Relaxed structures from a DFT study of Al in place of Hf paired with a vacancy of O at the 180° domain wall on (010) in polar orthorhombic (Pca21) Hf0.5Zr0.5O2

They can include metastable forms and reference structures, such as a clean host or a free molecule. Learned potentials proposed many of the starting structures, and made any amorphous part.

The defect with the wall at one place (AlHf27O111Zr28, charge +1), relaxed in r2SCAN+rVV10:
167
Lattice="5.0629 5.2509 0 -5.0629 5.2509 0 0.001 0.0001 35.2089" pbc="T T T"
O -1.225 1.375 0.222
O -3.771 6.506 0.221
O 1.292 6.506 0.221
O -1.225 6.626 0.222
Hf 0.072 2.803 1.148
Zr -2.46 5.072 1.15
Zr 2.603 5.072 1.15
Hf 0.073 8.054 1.148
O -3.11 3.268 2.11
O 1.953 3.268 2.11
O -0.571 4.55 2.14
O -0.572 9.801 2.14
O -0.543 1.923 2.883
O -3.088 5.892 2.907
O 1.974 5.893 2.907
O -0.543 7.174 2.883
Hf 0.12 0.161 3.848
Hf 0.12 5.412 3.849
Zr -2.412 7.695 3.837
Zr 2.651 7.696 3.837
O -1.137 3.844 4.829
O -3.686 4.001 4.827
O 1.378 4.001 4.826
O -1.138 9.095 4.829
O -1.128 1.215 5.235
O -1.128 6.467 5.237
O -3.673 6.629 5.238
O 1.39 6.629 5.237
Hf 0.127 2.776 6.18
Zr -2.404 5.066 6.184
Zr 2.66 5.065 6.181
Hf 0.127 8.028 6.18
O -3.093 3.274 7.178
O 1.969 3.274 7.179
O -0.552 4.514 7.206
O -0.554 9.763 7.207
O -0.527 1.89 7.905
O -3.068 5.891 7.933
O 1.991 5.893 7.93
O -0.525 7.144 7.908
Hf -4.901 5.39 8.881
Hf 0.164 5.393 8.878
Zr -2.369 7.687 8.87
Zr 2.692 7.679 8.866
O -1.095 3.822 9.878
O -3.644 3.987 9.878
O 1.421 3.997 9.875
O -1.097 9.073 9.888
O -1.078 1.191 10.273
O -1.075 6.444 10.28
O -3.622 6.617 10.278
O 1.443 6.616 10.287
Hf 0.173 2.761 11.212
Zr -2.35 5.042 11.205
Zr 2.704 5.054 11.227
Hf 0.174 8.005 11.225
O -3.045 3.26 12.233
O 2.017 3.258 12.213
O -0.51 4.495 12.263
O -0.515 9.741 12.261
O -0.494 1.879 12.93
O -3.024 5.88 12.964
O 2.041 5.874 13.011
O -0.461 7.127 12.965
Hf -4.829 5.395 13.889
Hf 0.206 5.354 13.939
Zr -2.335 7.648 13.891
Zr 2.724 7.663 13.921
O 1.473 3.937 14.899
O -3.611 3.964 14.912
O -1.057 9.056 14.933
O -1.047 3.778 14.953
O -1.012 1.179 15.278
O -1.051 6.402 15.299
O -3.588 6.635 15.323
O 1.495 6.524 15.441
Zr 2.858 4.97 16.15
Hf 0.167 2.738 16.316
Zr -2.349 5.042 16.255
Hf 0.201 7.985 16.332
O 1.929 3.508 17.339
O 2.023 8.388 17.251
O -0.446 9.746 17.34
O -0.598 4.434 17.36
O -3.089 5.947 17.921
O -0.588 7.088 17.944
O -0.636 1.726 18.002
Al -4.676 5.473 18.721
Zr -2.507 7.768 19.028
Zr -2.357 2.586 19.07
Hf -0.132 5.414 19.083
O -3.844 4.141 19.814
O 1.251 4.091 19.896
O -1.267 3.955 19.999
O 1.282 6.652 20.007
O -1.294 9.077 19.985
O 1.198 1.412 20.211
O -1.286 6.519 20.38
O -1.318 1.423 20.509
Zr -2.629 5.149 21.326
Zr 2.621 5.129 21.263
Hf 0.019 8.118 21.271
Hf 0.027 2.824 21.372
O 1.893 3.29 22.231
O 1.882 8.541 22.156
O -0.684 4.592 22.279
O -0.601 9.849 22.267
O -3.229 5.949 23.04
O 1.851 5.957 22.963
O -0.651 7.232 22.985
O -0.626 1.985 23.082
Hf -0.012 0.215 24.042
Hf -0.008 5.469 23.979
Zr 2.525 7.735 23.985
Zr -2.53 7.752 24.004
O 1.219 3.92 24.912
O -1.299 4.035 24.929
O 3.764 4.036 24.93
O 1.223 9.159 24.901
O 1.255 6.653 25.343
O 1.25 1.401 25.376
O -1.265 6.544 25.354
O 3.777 6.545 25.384
Hf -0.039 2.837 26.315
Zr -2.56 5.104 26.324
Zr 2.487 5.105 26.334
Hf -0.031 8.077 26.316
O -1.909 3.298 27.259
O 3.156 3.293 27.252
O 0.613 4.585 27.282
O 0.615 9.835 27.272
O 0.611 1.957 28.03
O 0.623 7.201 28.022
O -1.895 5.925 28.052
O 3.16 5.919 28.062
Hf -0.028 0.194 29.017
Hf -0.029 5.446 29.024
Zr -2.561 7.725 29.011
Zr 2.507 7.724 29.015
O 1.233 3.882 29.966
O -1.282 4.028 29.966
O 3.781 4.026 29.964
O 1.233 9.132 29.963
O -1.277 1.4 30.388
O -3.824 6.504 30.381
O 1.238 6.506 30.383
O -1.279 6.653 30.385
Hf -0.015 2.811 31.348
Hf -0.016 8.063 31.347
Zr -2.55 5.094 31.353
Zr 2.515 5.093 31.352
O -1.877 3.286 32.295
O 0.646 4.566 32.321
O -1.876 8.538 32.295
O 0.646 9.817 32.321
O 0.662 1.941 33.067
O -1.858 5.904 33.096
O 3.204 5.903 33.097
O 0.661 7.193 33.068
Hf 0.022 0.185 34.049
Hf 0.023 5.436 34.049
Zr -2.507 7.704 34.041
Zr 2.556 7.704 34.04
O -1.197 3.883 34.981
O -3.746 4 34.985
O 1.318 4 34.986
O -1.197 9.134 34.981
